Relaxed point defects in Ca3PtAs2 (Pnma)

Each is one defect in a periodic cell, named by the atoms that it adds and removes. Nearby atoms may have rearranged, and its site needn't be the most stable one. Unless it was free, the lattice is the bulk crystal's, which may come from another functional.

Ca in place of one As atom (As23Ca37Pt12, charge +1, atomic moments summing to 0.7 μB), relaxed in r2SCAN+rVV10:
72
Lattice="0 0 11.4008 11.5873 0 0 0 12.9674 0" pbc="T T T"
As 2.262 3.237 0.019
As 9.382 5.394 0.043
As 2.213 7.563 0.041
As 9.38 9.722 0.039
As 2.264 11.894 0.044
Ca 4.457 1.076 0.555
Ca 4.421 5.369 0.633
Ca 4.426 9.751 0.637
Pt 7.238 1.078 1.417
Ca 0.599 5.382 1.392
Ca 0.596 9.744 1.389
Ca 0.652 1.079 1.478
Pt 7.294 5.394 1.531
Pt 7.297 9.735 1.532
As 5.969 3.242 2.241
Ca 9.069 3.16 2.179
As 5.944 7.564 2.162
Ca 9.064 7.562 2.239
As 5.969 11.89 2.242
Ca 9.071 11.965 2.171
Ca 3.179 7.561 3.33
Ca 3.275 3.232 3.471
As 0.097 7.559 3.52
Ca 3.267 11.895 3.459
As 0.15 3.19 3.572
As 0.146 11.943 3.578
Pt 1.384 5.379 4.134
Pt 1.37 9.748 4.123
Pt 1.547 1.081 4.299
Ca 6.494 1.086 4.336
Ca 6.451 5.448 4.256
Ca 6.443 9.685 4.255
Ca 10.155 1.082 5.116
Ca 10.162 5.383 5.115
Ca 10.159 9.748 5.118
As 3.532 5.506 5.5
As 3.531 9.616 5.473
As 3.742 1.075 5.725
As 7.999 7.568 5.739
As 7.939 3.221 5.933
As 7.93 11.917 5.946
Ca 1.375 7.571 6.256
Ca 1.491 3.257 6.363
Ca 1.49 11.867 6.363
Ca 5.125 3.73 6.924
Ca 5.112 11.389 6.916
Ca 5.109 7.569 7.075
Pt 10.164 3.276 7.22
Pt 10.103 7.563 7.209
Pt 10.159 11.859 7.222
As 11.478 1.082 7.834
As 11.458 5.435 7.893
As 11.458 9.699 7.89
Ca 8.337 5.423 7.968
Ca 8.334 9.705 7.968
Ca 8.57 1.087 8.099
Ca 5.249 1.073 8.314
Ca 2.489 5.393 9.222
As 5.631 5.485 9.243
As 5.623 9.641 9.238
Ca 2.48 9.739 9.237
Ca 2.271 1.07 9.383
Pt 4.326 3.263 9.75
Pt 4.321 11.86 9.751
Pt 4.267 7.562 9.939
Ca 10.94 3.269 10.007
Ca 10.954 7.558 10.022
Ca 10.942 11.851 10.008
Ca 7.148 3.346 10.833
Ca 7.207 7.559 10.837
Ca 7.138 11.775 10.834
As 9.239 1.072 11.212

Ca in place of one As atom (As23Ca37Pt12, charge +3), loosely relaxed in r2SCAN+rVV10:
72
Lattice="0 0 11.4008 11.5873 0 0 0 12.9674 0" pbc="T T T"
As 2.231 7.563 0.022
As 9.393 5.403 0.068
As 9.392 9.714 0.066
Ca 4.419 1.073 0.631
Ca 4.418 5.403 0.664
Ca 4.419 9.714 0.662
Ca 0.611 5.393 1.377
Ca 0.609 9.736 1.374
Ca 0.673 1.082 1.452
Pt 7.244 1.072 1.451
Pt 7.296 5.401 1.542
Pt 7.293 9.722 1.54
As 5.964 3.228 2.224
Ca 9.074 3.197 2.208
As 5.945 7.564 2.166
Ca 9.078 7.563 2.246
As 5.966 11.901 2.234
Ca 9.081 11.922 2.195
Ca 3.192 7.565 3.362
As 0.188 3.17 3.546
Ca 3.286 3.237 3.5
As 0.12 7.561 3.509
Ca 3.282 11.885 3.5
As 0.188 11.963 3.541
Pt 1.386 5.379 4.121
Pt 1.37 9.748 4.117
Pt 1.608 1.079 4.331
Ca 6.453 5.459 4.262
Ca 6.451 9.673 4.26
Ca 6.443 1.084 4.378
Ca 10.212 1.081 5.122
Ca 10.166 5.402 5.105
Ca 10.16 9.73 5.109
As 3.525 5.491 5.524
As 3.513 9.633 5.524
As 7.997 7.567 5.756
As 3.69 1.078 5.933
As 7.968 3.221 5.865
As 7.958 11.914 5.878
Ca 1.434 3.293 6.342
Ca 1.363 7.566 6.257
Ca 1.432 11.837 6.342
Ca 5.144 3.708 6.927
Ca 5.136 11.415 6.922
Ca 5.108 7.566 7.062
Pt 10.154 3.28 7.21
Pt 10.104 7.565 7.216
Pt 10.149 11.856 7.212
As 11.467 1.082 7.846
Ca 8.332 5.424 7.947
As 11.445 5.434 7.9
As 11.446 9.701 7.895
Ca 8.333 9.707 7.954
Ca 8.576 1.086 8.054
Ca 5.313 1.077 8.459
Ca 2.477 5.432 9.214
As 5.627 5.469 9.236
Ca 2.474 9.698 9.215
As 5.622 9.655 9.23
Ca 2.302 1.077 9.293
Pt 4.379 3.292 9.848
Pt 4.378 11.834 9.849
Pt 4.303 7.562 9.936
Ca 10.936 3.271 10.005
Ca 10.94 7.559 10.026
Ca 10.935 11.849 10.004
Ca 7.225 7.557 10.838
Ca 7.215 3.384 10.857
Ca 7.206 11.737 10.858
As 9.219 1.074 11.243
As 2.258 3.224 11.339
As 2.259 11.906 11.347

Ca in place of one As atom (As23Ca37Pt12, charge -1, atomic moments summing to 0.5 μB), relaxed in r2SCAN+rVV10:
72
Lattice="0 0 11.4008 11.5873 0 0 0 12.9674 0" pbc="T T T"
As 9.388 5.398 0.038
As 9.385 9.72 0.033
As 2.236 3.252 0.118
As 2.188 7.565 0.073
As 2.214 11.876 0.12
Ca 4.443 1.085 0.491
Ca 4.418 5.345 0.613
Ca 4.415 9.775 0.611
Pt 7.198 1.075 1.396
Ca 0.587 5.378 1.422
Ca 0.582 9.752 1.424
Ca 0.617 1.079 1.519
Pt 7.302 5.383 1.512
Pt 7.298 9.746 1.512
As 5.946 7.564 2.147
Ca 9.064 3.129 2.177
As 5.973 3.245 2.225
Ca 9.053 7.565 2.248
As 5.966 11.882 2.216
Ca 9.066 11.99 2.17
Ca 3.181 7.563 3.302
Ca 3.259 3.218 3.424
Ca 3.251 11.906 3.415
As 0.092 7.559 3.54
As 0.125 3.213 3.609
As 0.127 11.913 3.618
Pt 1.396 5.37 4.155
Ca 6.459 5.443 4.243
Ca 6.453 9.687 4.244
Pt 1.391 9.752 4.151
Pt 1.518 1.078 4.292
Ca 6.512 1.079 4.321
Ca 10.155 1.08 5.116
Ca 10.167 5.376 5.128
Ca 10.163 9.754 5.132
As 3.573 5.523 5.453
As 3.567 9.605 5.457
As 3.752 1.071 5.607
As 8.018 7.564 5.716
As 7.941 3.229 5.962
As 7.929 11.901 5.979
Ca 1.406 7.563 6.269
Ca 1.531 3.237 6.387
Ca 1.523 11.89 6.38
Ca 5.146 3.775 6.939
Ca 5.144 11.358 6.939
Ca 5.135 7.563 7.103
Pt 10.179 3.275 7.234
Pt 10.116 7.565 7.208
Pt 10.175 11.857 7.238
As 11.492 1.078 7.852
As 11.475 5.436 7.9
As 11.48 9.697 7.897
Ca 8.35 5.432 8
Ca 8.347 9.691 8.002
Ca 8.566 1.088 8.112
Ca 5.206 1.092 8.158
Ca 2.495 5.354 9.256
As 5.646 5.516 9.253
As 5.639 9.603 9.256
Ca 2.499 9.771 9.266
Ca 2.271 1.084 9.463
Pt 4.294 3.223 9.675
Pt 4.298 11.92 9.658
Ca 10.94 3.267 10.022
Pt 4.222 7.557 9.96
Ca 10.974 7.558 10.026
Ca 10.94 11.852 10.025
Ca 7.108 3.314 10.781
Ca 7.201 7.563 10.826
Ca 7.105 11.807 10.78
As 9.235 1.074 11.219

Ca in place of one As atom (As23Ca37Pt12, charge +2, atomic moments summing to 0.4 μB), relaxed in r2SCAN+rVV10:
72
Lattice="0 0 11.4008 11.5873 0 0 0 12.9674 0" pbc="T T T"
As 9.381 5.403 0.041
As 2.217 7.567 0.034
As 9.378 9.717 0.043
As 2.269 11.889 0.045
Ca 4.439 1.055 0.585
Ca 4.409 5.401 0.641
Ca 4.419 9.743 0.639
Pt 7.244 1.073 1.446
Ca 0.598 5.394 1.379
Ca 0.598 9.74 1.387
Ca 0.662 1.075 1.469
Pt 7.29 5.399 1.523
Pt 7.284 9.725 1.528
As 5.961 3.232 2.205
Ca 9.07 3.202 2.177
As 5.94 7.563 2.158
Ca 9.066 7.564 2.237
As 5.98 11.899 2.247
Ca 9.082 11.917 2.16
Ca 3.18 7.56 3.338
Ca 3.276 3.234 3.48
As 0.103 7.557 3.513
Ca 3.262 11.891 3.46
As 0.159 3.181 3.555
As 0.151 11.953 3.573
Pt 1.384 5.376 4.126
Pt 1.363 9.746 4.123
Ca 6.45 5.458 4.249
Pt 1.566 1.082 4.307
Ca 6.45 9.676 4.255
Ca 6.445 1.083 4.363
Ca 10.193 1.077 5.136
Ca 10.161 5.396 5.108
Ca 10.156 9.743 5.116
As 3.526 5.496 5.511
As 3.525 9.62 5.474
As 8 7.565 5.741
As 3.719 1.099 5.791
As 7.955 3.218 5.881
As 7.946 11.924 5.912
Ca 1.447 3.268 6.343
Ca 1.37 7.571 6.254
Ca 1.482 11.862 6.368
Ca 5.144 3.724 6.928
Ca 5.108 11.398 6.913
Ca 5.11 7.573 7.069
Pt 10.149 3.277 7.214
Pt 10.104 7.566 7.209
Pt 10.158 11.861 7.223
As 11.475 1.088 7.853
As 11.453 5.431 7.892
As 11.453 9.701 7.893
Ca 8.333 5.429 7.955
Ca 8.33 9.708 7.961
Ca 8.567 1.084 8.083
Ca 5.257 1.058 8.349
Ca 2.486 5.418 9.223
As 5.62 5.482 9.235
As 5.625 9.643 9.228
Ca 2.478 9.739 9.226
Ca 2.29 1.043 9.371
Pt 4.369 3.268 9.812
Pt 4.331 11.844 9.77
Pt 4.274 7.569 9.936
Ca 10.936 3.272 10.006
Ca 10.944 7.56 10.019
Ca 10.939 11.845 10.013
Ca 7.186 3.362 10.828
Ca 7.208 7.56 10.827
Ca 7.142 11.753 10.839
As 9.236 1.073 11.253
As 2.245 3.229 11.363

Pt in place of one Ca atom (As24Ca35Pt13, charge -2), loosely relaxed in r2SCAN+rVV10:
72
Lattice="0 0 11.4008 11.5873 0 0 0 12.9674 0" pbc="T T T"
As 9.354 1.066 0.036
As 9.372 9.698 0.043
As 2.273 3.31 0.076
As 2.215 11.849 0.076
Ca 4.281 1.086 0.454
Ca 4.433 5.413 0.565
Ca 4.413 9.757 0.56
Ca 0.649 1.076 1.339
Ca 0.651 5.421 1.405
Ca 0.625 9.717 1.423
Pt 7.217 1.089 1.481
Pt 7.307 5.407 1.482
Pt 7.27 9.741 1.501
Ca 9.071 3.224 2.186
As 5.964 3.274 2.178
As 5.933 7.563 2.183
Ca 9.053 7.558 2.244
As 5.939 11.882 2.167
Ca 9.05 11.906 2.216
Ca 3.246 3.248 3.367
Ca 3.261 11.888 3.431
As 0.139 3.247 3.528
As 0.149 7.555 3.537
Ca 3.258 7.57 3.486
As 0.146 11.879 3.535
Pt 1.453 1.071 4.155
Pt 1.492 5.383 4.221
Pt 1.483 9.745 4.219
Ca 6.466 1.102 4.255
Ca 6.445 5.384 4.293
Ca 6.43 9.742 4.289
Ca 10.212 1.076 5.116
Ca 10.223 5.357 5.129
Ca 10.209 9.746 5.104
As 3.679 1.102 5.427
As 3.589 5.397 5.682
As 8.011 7.551 5.713
As 3.586 9.744 5.678
As 8.015 11.88 5.698
As 8.049 3.243 5.761
Ca 1.411 7.568 6.32
Ca 1.515 3.127 6.369
Ca 1.516 12.002 6.45
Ca 5.14 3.192 7.102
Ca 5.167 7.572 7.09
Ca 5.139 11.969 7.082
Pt 10.1 7.556 7.207
Pt 10.099 11.908 7.22
Pt 10.185 3.198 7.271
As 11.466 1.03 7.867
Ca 8.321 1.083 7.938
As 11.474 5.392 7.893
Ca 8.3 9.737 7.898
As 11.421 9.708 7.868
Ca 8.352 5.37 7.955
As 5.642 1.1 9.173
Ca 2.539 5.4 9.195
As 5.643 5.415 9.185
Ca 2.477 9.823 9.194
As 5.615 9.8 9.2
Pt 1.684 0.39 9.446
Pt 4.21 11.993 9.811
Pt 4.283 3.254 9.874
Pt 4.315 7.615 9.858
Ca 11.11 3.133 10.03
Ca 10.964 7.554 9.996
Ca 10.95 11.844 10.016
Ca 7.149 3.239 10.778
Ca 7.188 7.574 10.79
Ca 7.13 11.913 10.78
As 2.211 7.591 11.344
As 9.398 5.382 11.393

Pt in place of one Ca atom (As24Ca35Pt13, charge -1, atomic moments summing to 0.7 μB), relaxed in r2SCAN+rVV10:
72
Lattice="0 0 11.4008 11.5873 0 0 0 12.9674 0" pbc="T T T"
As 9.35 1.064 0.022
As 9.363 9.696 0.04
As 2.217 11.831 0.034
As 2.291 3.302 0.055
Ca 4.312 1.083 0.5
Ca 4.446 5.411 0.572
Ca 4.433 9.751 0.574
Ca 0.643 1.073 1.333
Ca 0.648 5.42 1.401
Ca 0.608 9.711 1.424
Pt 7.23 1.091 1.484
Pt 7.311 5.403 1.482
Pt 7.27 9.736 1.507
Ca 9.082 3.23 2.174
As 5.971 3.273 2.181
As 5.939 7.561 2.189
Ca 9.057 7.555 2.244
As 5.94 11.882 2.171
Ca 9.055 11.902 2.214
Ca 3.252 3.254 3.38
As 0.141 3.247 3.52
As 0.151 7.555 3.53
Ca 3.262 7.568 3.494
As 0.147 11.88 3.536
Ca 3.265 11.885 3.451
Pt 1.451 1.077 4.142
Pt 1.485 5.386 4.219
Pt 1.482 9.745 4.22
Ca 6.453 1.103 4.258
Ca 6.45 5.384 4.296
Ca 6.432 9.742 4.293
Ca 10.218 1.083 5.118
Ca 10.216 5.357 5.129
Ca 10.207 9.741 5.104
As 3.67 1.102 5.424
As 3.579 5.399 5.687
As 8.001 7.556 5.739
As 3.576 9.741 5.693
As 8.012 11.891 5.716
As 8.041 3.242 5.785
Ca 1.398 7.565 6.313
Ca 1.509 3.128 6.361
Ca 1.511 12.006 6.442
Ca 5.13 3.193 7.074
Ca 5.157 7.57 7.08
Ca 5.125 11.973 7.056
Pt 10.096 7.555 7.214
Pt 10.105 11.908 7.215
Pt 10.184 3.194 7.27
As 11.47 1.036 7.878
Ca 8.326 1.078 7.943
As 11.472 5.393 7.886
Ca 8.303 9.745 7.902
As 11.417 9.711 7.866
Ca 8.355 5.371 7.967
Ca 2.485 9.805 9.142
As 5.618 1.092 9.166
Ca 2.542 5.399 9.162
As 5.63 5.404 9.194
As 5.599 9.824 9.215
Pt 1.683 0.42 9.472
Pt 4.191 12.02 9.813
Pt 4.292 3.226 9.862
Pt 4.342 7.61 9.853
Ca 11.106 3.145 10.029
Ca 10.965 7.558 9.995
Ca 10.94 11.835 10.015
Ca 7.157 3.235 10.789
Ca 7.197 7.571 10.808
Ca 7.14 11.911 10.797
As 2.239 7.596 11.33
As 9.392 5.385 11.384

As in place of one Ca atom (As25Ca35Pt12, charge +1), loosely relaxed in r2SCAN+rVV10:
72
Lattice="0 0 11.4008 11.5873 0 0 0 12.9674 0" pbc="T T T"
As 9.368 1.07 0.033
As 9.393 9.731 0.04
As 2.213 3.391 0.149
Ca 4.401 1.057 0.646
Ca 4.39 5.396 0.645
Ca 4.44 9.708 0.583
Ca 0.617 1.126 1.383
Ca 0.603 5.495 1.407
Ca 0.623 9.726 1.403
Pt 7.267 1.064 1.501
Pt 7.262 5.397 1.493
Pt 7.291 9.713 1.514
As 5.96 3.239 2.172
Ca 9.062 3.25 2.211
Ca 9.058 7.548 2.228
As 5.938 7.565 2.198
As 5.934 11.864 2.177
Ca 9.067 11.884 2.256
Ca 3.244 3.281 3.416
As 0.141 3.271 3.525
As 0.142 7.589 3.523
Ca 3.255 7.582 3.51
As 0.195 11.889 3.497
Ca 3.293 11.861 3.525
Pt 1.463 1.099 4.15
Pt 1.45 5.411 4.206
Pt 1.483 9.755 4.223
Ca 6.478 1.097 4.264
Ca 6.437 5.388 4.295
Ca 6.445 9.708 4.311
Ca 10.191 1.108 5.077
Ca 10.166 5.398 5.131
Ca 10.212 9.734 5.117
As 3.67 1.096 5.459
As 7.986 3.252 5.749
As 3.556 5.39 5.669
As 3.547 9.719 5.747
As 8.025 11.876 5.707
As 7.963 7.541 5.802
Ca 1.364 7.544 6.308
Ca 1.441 3.166 6.36
Ca 1.476 12.041 6.404
Ca 5.131 3.202 7.021
Ca 5.161 11.902 6.989
Ca 5.132 7.516 7.088
Pt 10.099 3.264 7.234
Pt 10.075 7.564 7.239
Pt 10.141 11.902 7.204
Ca 8.328 1.081 7.861
As 11.373 1.121 7.864
As 11.419 5.403 7.897
Ca 8.317 9.748 7.911
As 11.441 9.734 7.878
Ca 8.278 5.364 7.986
As 5.683 1.073 9.121
Ca 2.567 9.682 9.067
Ca 2.46 5.384 9.205
As 5.649 9.725 9.247
As 2.758 0.725 9.259
As 5.471 5.163 9.293
Pt 3.982 2.867 9.789
Pt 4.375 11.889 9.778
Pt 4.414 7.476 9.857
Ca 11.007 3.212 10.021
Ca 10.96 7.578 10
Ca 10.993 11.926 9.974
Ca 7.147 3.205 10.821
Ca 7.215 7.564 10.825
Ca 7.222 11.876 10.835
As 2.244 7.643 11.318
As 2.245 11.98 11.259
As 9.333 5.394 11.376

As in place of one Ca atom (As25Ca35Pt12, charge -1), loosely relaxed in r2SCAN+rVV10:
72
Lattice="0 0 11.4008 11.5873 0 0 0 12.9674 0" pbc="T T T"
As 9.374 1.078 0.011
As 9.361 9.728 0.001
As 2.239 3.323 0.193
As 2.233 11.812 0.195
Ca 4.306 1.074 0.54
Ca 4.402 5.351 0.587
Ca 4.4 9.777 0.591
Ca 0.637 1.085 1.447
Ca 0.625 5.433 1.436
Ca 0.624 9.704 1.439
Pt 7.251 1.082 1.482
Pt 7.273 5.405 1.499
Pt 7.276 9.721 1.502
As 5.974 3.246 2.2
Ca 9.07 3.237 2.194
As 5.938 7.566 2.188
Ca 9.054 7.559 2.206
As 5.971 11.887 2.194
Ca 9.068 11.892 2.204
Ca 3.246 3.27 3.393
Ca 3.246 11.853 3.391
As 0.118 7.56 3.548
Ca 3.253 7.56 3.466
As 0.135 3.239 3.572
As 0.137 11.887 3.578
Pt 1.496 1.075 4.22
Pt 1.458 5.397 4.23
Pt 1.453 9.724 4.226
Ca 6.497 1.082 4.271
Ca 6.447 5.4 4.303
Ca 6.445 9.731 4.302
Ca 10.24 1.082 5.148
Ca 10.192 5.391 5.149
Ca 10.193 9.733 5.147
As 3.729 1.079 5.401
As 3.593 5.408 5.643
As 3.595 9.72 5.632
As 8.053 3.246 5.774
As 7.967 7.565 5.816
As 8.057 11.881 5.763
Ca 1.404 7.566 6.323
Ca 1.533 3.185 6.407
Ca 1.533 11.939 6.406
Ca 5.18 3.214 7.049
Ca 5.179 11.905 7.041
Ca 5.141 7.561 7.107
Pt 10.198 3.237 7.263
Pt 10.077 7.563 7.255
Pt 10.201 11.891 7.264
As 11.453 1.083 7.925
As 11.457 5.424 7.909
As 11.45 9.703 7.914
Ca 8.377 1.079 7.954
Ca 8.317 5.36 7.995
Ca 8.315 9.769 7.986
As 2.807 1.07 8.439
As 5.77 1.08 9.192
As 5.538 5.29 9.245
Ca 2.498 5.38 9.221
Ca 2.486 9.746 9.235
As 5.527 9.846 9.24
Pt 3.859 2.882 9.635
Pt 3.865 12.224 9.634
Pt 4.356 7.566 9.87
Ca 11.055 3.204 10.05
Ca 10.957 7.558 10.026
Ca 11.055 11.92 10.054
Ca 7.093 3.239 10.8
Ca 7.163 7.569 10.807
Ca 7.095 11.891 10.802
As 9.355 5.394 11.39
As 2.223 7.564 11.37

As in place of one Ca atom (As25Ca35Pt12, charge -3), relaxed in r2SCAN+rVV10:
72
Lattice="0 0 11.4008 11.5873 0 0 0 12.9674 0" pbc="T T T"
As 2.288 3.396 0.357
As 2.294 11.74 0.363
Ca 4.464 5.36 0.546
Ca 4.468 9.768 0.554
Ca 4.377 1.09 0.72
Ca 0.694 1.085 1.378
Ca 0.631 5.462 1.446
Ca 0.632 9.674 1.444
Pt 7.314 1.085 1.473
Pt 7.319 5.402 1.474
Pt 7.319 9.731 1.477
Ca 9.147 3.253 2.056
Ca 9.145 11.876 2.057
As 6.032 3.252 2.19
As 5.953 7.567 2.182
As 6.037 11.885 2.192
Ca 9.063 7.563 2.253
Ca 3.252 3.285 3.403
Ca 3.252 11.845 3.401
Ca 3.264 7.56 3.484
As 0.119 3.258 3.561
As 0.15 7.564 3.568
As 0.118 11.865 3.562
Pt 1.445 1.078 4.162
Ca 6.453 1.082 4.286
Pt 1.478 5.392 4.268
Ca 6.46 5.385 4.297
Pt 1.48 9.73 4.264
Ca 6.458 9.75 4.299
Ca 10.11 1.08 4.982
Ca 10.199 5.354 5.128
Ca 10.197 9.774 5.127
As 3.707 1.081 5.364
As 3.599 5.403 5.696
As 8.067 7.562 5.679
As 3.606 9.733 5.688
As 7.946 3.257 5.814
As 7.946 11.871 5.819
Ca 1.514 3.082 6.405
Ca 1.445 7.567 6.351
Ca 1.509 12.042 6.397
Ca 5.223 7.56 7.121
Ca 5.1 3.222 7.168
Pt 10.123 3.275 7.229
Pt 10.156 7.563 7.202
Pt 10.125 11.848 7.229
Ca 5.106 11.909 7.161
As 11.267 1.081 7.609
Ca 8.281 1.081 7.918
As 11.496 5.382 7.894
As 11.491 9.746 7.902
Ca 8.38 5.428 7.99
Ca 8.373 9.701 7.989
As 1.887 1.022 9.076
As 5.59 1.086 9.165
Ca 2.622 5.282 9.164
As 5.726 5.473 9.184
As 5.708 9.666 9.179
Ca 2.609 9.848 9.178
Pt 3.689 2.681 9.791
Pt 3.787 12.394 9.849
Pt 4.265 7.569 9.91
Ca 11.238 3.097 9.97
Ca 11.021 7.557 9.991
Ca 11.212 12.014 9.976
Ca 7.036 3.227 10.743
Ca 7.028 11.909 10.744
Ca 7.225 7.567 10.782
As 9.407 1.077 11.347
As 2.198 7.563 11.34
As 9.413 5.4 11.365
As 9.409 9.721 11.366

As in place of one Ca atom (As25Ca35Pt12, charge -2, atomic moments summing to 0.5 μB), loosely relaxed in r2SCAN+rVV10:
72
Lattice="0 0 11.4008 11.5873 0 0 0 12.9674 0" pbc="T T T"
As 9.428 1.078 0.007
As 2.311 3.416 0.29
As 2.329 11.724 0.304
Ca 4.381 1.078 0.623
Ca 4.451 5.4 0.586
Ca 4.455 9.72 0.594
Ca 0.709 1.086 1.343
Ca 0.629 5.47 1.429
Ca 0.633 9.671 1.429
Pt 7.302 1.083 1.484
Pt 7.31 5.407 1.483
Pt 7.311 9.726 1.488
Ca 9.117 3.251 2.131
Ca 9.123 11.878 2.13
As 6.009 3.253 2.18
As 5.958 7.565 2.203
Ca 9.074 7.563 2.193
As 6.018 11.88 2.186
Ca 3.241 3.279 3.38
Ca 3.247 11.851 3.383
As 0.124 3.264 3.542
Ca 3.26 7.563 3.516
As 0.128 11.861 3.548
As 0.124 7.566 3.553
Pt 1.437 1.081 4.14
Pt 1.457 5.398 4.238
Pt 1.465 9.729 4.24
Ca 6.472 1.082 4.261
Ca 6.447 5.382 4.301
Ca 6.449 9.752 4.306
Ca 10.15 1.079 5.038
Ca 10.18 5.381 5.138
Ca 10.187 9.754 5.138
As 3.694 1.084 5.341
As 3.577 5.402 5.673
As 3.591 9.729 5.665
As 7.975 3.253 5.766
As 7.968 7.562 5.805
As 7.983 11.875 5.775
Ca 1.389 7.568 6.325
Ca 1.511 3.101 6.39
Ca 1.517 12.038 6.396
Ca 5.101 3.165 7.067
Ca 5.141 7.557 7.1
Ca 5.1 11.962 7.068
Pt 10.125 3.267 7.22
Pt 10.085 7.567 7.243
Pt 10.139 11.86 7.226
As 11.339 1.091 7.714
Ca 8.324 1.08 7.897
As 11.453 5.394 7.893
As 11.458 9.737 7.904
Ca 8.312 5.368 7.995
Ca 8.312 9.761 7.989
As 5.694 1.083 9.149
As 5.553 5.266 9.245
Ca 2.529 5.357 9.188
Ca 2.528 9.77 9.204
As 5.561 9.847 9.24
As 2.275 1.023 9.321
Pt 3.933 2.901 9.762
Pt 4.392 7.558 9.846
Pt 3.988 12.173 9.79
Ca 11.157 3.114 9.981
Ca 10.979 7.56 9.993
Ca 11.158 12.013 9.986
Ca 7.107 3.204 10.775
Ca 7.202 7.569 10.797
Ca 7.102 11.926 10.776
As 9.377 5.386 11.342
As 2.217 7.567 11.29
As 9.382 9.736 11.354

As in place of one Pt atom (As25Ca36Pt11, charge -1), relaxed in r2SCAN+rVV10:
72
Lattice="0 0 11.4008 11.5873 0 0 0 12.9674 0" pbc="T T T"
As 2.207 3.251 0.045
As 2.205 11.878 0.043
As 9.372 1.076 0.069
Ca 4.396 5.445 0.573
Ca 4.394 9.677 0.576
Ca 4.355 1.075 0.652
Ca 0.556 5.453 1.366
Ca 0.552 9.682 1.366
Pt 7.216 1.08 1.528
Pt 7.251 5.418 1.463
Pt 7.249 9.711 1.466
Ca 0.629 1.08 1.616
As 5.923 3.254 2.199
Ca 8.991 3.26 2.198
As 5.939 7.563 2.19
Ca 9.047 7.563 2.173
As 5.928 11.873 2.203
Ca 8.996 11.862 2.2
Ca 3.149 3.415 3.201
Ca 3.16 11.721 3.22
As 11.516 3.473 3.417
As 11.521 11.652 3.421
As 0.131 7.563 3.506
Ca 3.295 7.563 3.509
Pt 1.488 5.472 4.204
Pt 1.486 9.661 4.2
Ca 6.435 5.392 4.29
Ca 6.436 9.739 4.292
As 2.159 1.09 4.351
Ca 6.367 1.082 4.357
Ca 10.375 1.082 5.046
Ca 10.145 5.428 5.099
Ca 10.147 9.698 5.101
As 3.601 5.383 5.642
As 3.598 9.739 5.642
As 8.013 3.246 5.763
As 7.981 7.565 5.779
As 8.016 11.88 5.762
As 3.793 1.071 6.19
Ca 1.43 3.218 6.199
Ca 1.423 11.919 6.194
Ca 1.426 7.565 6.326
Ca 5.156 7.559 7.088
Pt 10.15 3.231 7.195
Ca 5.237 3.339 7.171
Pt 10.122 7.565 7.212
Ca 5.238 11.773 7.175
Pt 10.153 11.9 7.197
Ca 8.323 1.079 7.858
As 11.466 1.082 7.879
As 11.473 5.386 7.855
As 11.474 9.743 7.861
Ca 8.368 5.395 7.985
Ca 8.367 9.736 7.984
Ca 2.579 1.077 9.133
Ca 2.52 5.361 9.177
As 5.638 5.414 9.231
As 5.64 9.705 9.235
Ca 2.521 9.765 9.176
As 5.661 1.074 9.263
Pt 4.282 7.559 9.858
Pt 4.311 3.239 9.96
Ca 10.96 3.193 10.015
Ca 10.955 7.559 9.962
Pt 4.312 11.879 9.963
Ca 10.96 11.92 10.015
Ca 7.179 3.212 10.801
Ca 7.181 7.566 10.77
Ca 7.181 11.916 10.806
As 9.316 5.404 11.306
As 2.179 7.569 11.32
As 9.316 9.716 11.311
